Relaxed point defects in Ni3CoGe4 (Pm)

Each is one defect in a periodic cell, named by the atoms that it adds and removes. Nearby atoms may have rearranged, and its site needn't be the most stable one. Unless it was free, the lattice is the bulk crystal's, which may come from another functional.

One Co vacancy (Co7Ge32Ni24), relaxed in PBEsol:
63
Lattice="-5.2955 6.7594 5.7955 5.2955 6.7594 -5.7955 -5.3113 -6.7594 -5.7949" pbc="T T T"
Ni -2.59 -1.672 -8.681
Ni -2.61 1.69 -8.669
Ge -0.964 0.07 -8.097
Ge -0.964 3.31 -8.097
Ge 1.037 1.69 -7.104
Ge 1.021 5.091 -7.091
Ni -2.675 -3.392 -6.465
Ni -2.667 0.02 -6.468
Ni -2.667 3.36 -6.468
Ni 2.652 3.395 -6.462
Ni -5.302 -3.355 -5.803
Ni -5.325 -0.022 -5.769
Ni -0.009 -0.002 -5.792
Ni -5.325 3.402 -5.769
Ni -0.009 3.382 -5.792
Ni -5.302 6.735 -5.803
Ni -0.026 6.764 -5.777
Ge -1.634 -1.688 -5.161
Ge -1.634 5.067 -5.161
Ge -1.619 1.69 -5.136
Ge 3.686 5.098 -5.144
Ge 1.634 3.385 -4.167
Ge 1.632 6.773 -4.174
Ge -3.714 -3.424 -4.129
Ge -3.683 -0.01 -4.15
Ge -3.683 3.39 -4.15
Ge -3.714 6.804 -4.129
Co -5.254 -1.742 -3.55
Co -5.259 1.69 -3.561
Co 0.059 1.69 -3.571
Co -5.254 5.122 -3.55
Co 0.047 5.076 -3.579
Co 0.047 8.449 -3.551
Ni -7.885 -1.708 -2.886
Ni -2.592 -1.692 -2.886
Ni -7.89 1.69 -2.882
Ni -2.587 1.69 -2.875
Ni -2.592 5.072 -2.886
Ni -2.573 8.449 -2.882
Ge -6.268 -0.015 -2.284
Ge -0.96 -0.004 -2.294
Ge -6.268 3.394 -2.284
Ge -0.96 3.384 -2.294
Ge -0.957 6.75 -2.282
Ge -0.957 10.148 -2.282
Ge -4.291 1.69 -1.303
Ge 1.006 1.69 -1.312
Ge -4.274 5.048 -1.295
Ge 1.029 5.082 -1.325
Ge 0.99 8.449 -1.293
Ge 1.029 11.816 -1.325
Ni -7.97 0.012 -0.67
Ni -2.627 0.049 -0.655
Ni -2.627 3.331 -0.655
Ni -2.644 6.745 -0.666
Ni -5.322 3.375 0.018
Ge -1.609 8.449 0.642
Ge -6.919 1.69 0.653
Ge -1.609 5.041 0.651
Ge -1.474 1.69 0.762
Ge -3.663 3.366 1.622
Ge -3.662 6.754 1.629
Co -5.248 5.063 2.216

One Ni vacancy (Co8Ge32Ni23), relaxed in PBEsol:
63
Lattice="-5.2955 6.7594 5.7955 5.2955 6.7594 -5.7955 -5.3113 -6.7594 -5.7949" pbc="T T T"
Co 0.021 1.69 -9.38
Ni -2.599 -1.688 -8.667
Ni -2.597 1.69 -8.702
Ge -0.968 0.014 -8.075
Ge -0.968 3.366 -8.075
Ge 1.178 1.69 -7.263
Ge 1 5.048 -7.115
Ni -2.671 -0.005 -6.475
Ni -2.671 3.385 -6.475
Ni 2.647 3.412 -6.445
Ni 0.014 0.061 -5.813
Ni 0.014 3.319 -5.813
Ge -1.592 -1.673 -5.177
Ge -1.62 1.69 -5.166
Ge -1.592 5.053 -5.177
Ge 3.702 5.078 -5.142
Ge -3.673 -0.016 -4.169
Ge -3.673 3.395 -4.169
Ge 1.626 3.386 -4.163
Ge 1.642 6.746 -4.173
Ge -3.668 -3.458 -4.145
Ge -3.668 6.838 -4.145
Co -5.245 -1.707 -3.568
Co -5.251 1.69 -3.575
Co 0.053 1.69 -3.579
Co -5.245 5.087 -3.568
Co 0.047 5.088 -3.569
Co 0.086 8.449 -3.575
Ni -7.894 -1.691 -2.872
Ni -2.594 -1.74 -2.904
Ni -7.889 1.69 -2.886
Ni -2.59 1.69 -2.899
Ni -2.594 5.119 -2.904
Ge -6.263 -0.001 -2.285
Ge -0.972 -0.014 -2.305
Ge -6.263 3.38 -2.285
Ge -0.972 3.394 -2.305
Ge -1.022 6.822 -2.323
Ge -1.022 10.076 -2.323
Ge -4.284 1.69 -1.323
Ge 1.009 1.69 -1.331
Ge -4.296 5.091 -1.319
Ge 0.99 5.075 -1.311
Ge 1.017 8.449 -1.323
Ge 0.99 11.823 -1.311
Ni -7.953 0.002 -0.663
Ni -2.661 -0.027 -0.688
Ni -7.953 3.378 -0.663
Ni -2.661 3.407 -0.688
Ni -2.648 6.727 -0.65
Ni -5.298 0.007 0.005
Ni -0.008 0.012 0.01
Ni -5.298 3.373 0.005
Ni -0.008 3.368 0.01
Ni -0.015 6.774 0.008
Ni -0.015 10.124 0.008
Ge -1.631 1.69 0.609
Ge -1.62 8.449 0.635
Ge -6.91 1.69 0.693
Ge -1.593 5.061 0.654
Ge -3.653 3.393 1.622
Ge -3.669 6.753 1.633
Co -5.248 5.051 2.227

One Ge vacancy (Co8Ge31Ni24), relaxed in PBEsol:
63
Lattice="-5.2955 6.7594 5.7955 5.2955 6.7594 -5.7955 -5.3113 -6.7594 -5.7949" pbc="T T T"
Co -0.015 1.69 -9.426
Ni -2.578 -1.653 -8.681
Ni -2.589 1.69 -8.706
Ge -0.883 0.078 -8.033
Ge -0.883 3.302 -8.033
Ge 0.982 5.021 -7.089
Ni -2.67 -3.372 -6.456
Ni -2.649 0.004 -6.467
Ni -2.649 3.376 -6.467
Ni 2.617 3.391 -6.448
Ni -5.31 0.019 -5.78
Ni -0.053 0.026 -5.773
Ni -5.31 3.36 -5.78
Ni -0.053 3.353 -5.773
Ge 3.684 5.061 -5.16
Ge -1.608 -1.69 -5.146
Ge -1.614 1.69 -5.145
Ge -1.608 5.07 -5.146
Ge -3.682 -0.006 -4.152
Ge -3.682 3.385 -4.152
Ge 1.618 3.39 -4.187
Ge 1.64 6.766 -4.186
Ge -3.706 -3.412 -4.133
Ge -3.706 6.792 -4.133
Co -5.265 -1.698 -3.569
Co -5.276 1.69 -3.579
Co 0.056 1.69 -3.569
Co -5.265 5.077 -3.569
Co 0.062 8.449 -3.574
Co 0.045 5.119 -3.549
Ni -7.874 -1.726 -2.886
Ni -2.608 -1.712 -2.88
Ni -7.9 1.69 -2.888
Ni -2.587 1.69 -2.883
Ni -2.608 5.091 -2.88
Ni -2.65 8.449 -2.85
Ge -6.277 -0.008 -2.286
Ge -0.959 -0.022 -2.299
Ge -6.277 3.388 -2.286
Ge -0.959 3.402 -2.299
Ge -0.997 6.797 -2.263
Ge -0.997 10.101 -2.263
Ge -4.305 1.69 -1.326
Ge 1.01 1.69 -1.311
Ge -4.314 5.118 -1.294
Ge 1.02 5.095 -1.317
Ge 1.031 8.449 -1.327
Ge 1.02 11.803 -1.317
Ni -7.965 -0.007 -0.66
Ni -2.671 -0.02 -0.696
Ni -2.671 3.399 -0.696
Ni -2.679 6.748 -0.652
Ni -5.322 0.009 0.008
Ni -5.322 3.37 0.008
Ni -0.003 3.403 -0.009
Ni -0.003 13.496 -0.009
Ge -1.619 1.69 0.591
Ge -1.612 5.079 0.636
Ge -1.649 8.449 0.604
Ge -6.939 1.69 0.68
Ge -3.656 3.373 1.609
Ge -3.677 6.749 1.609
Co -5.251 5.02 2.246
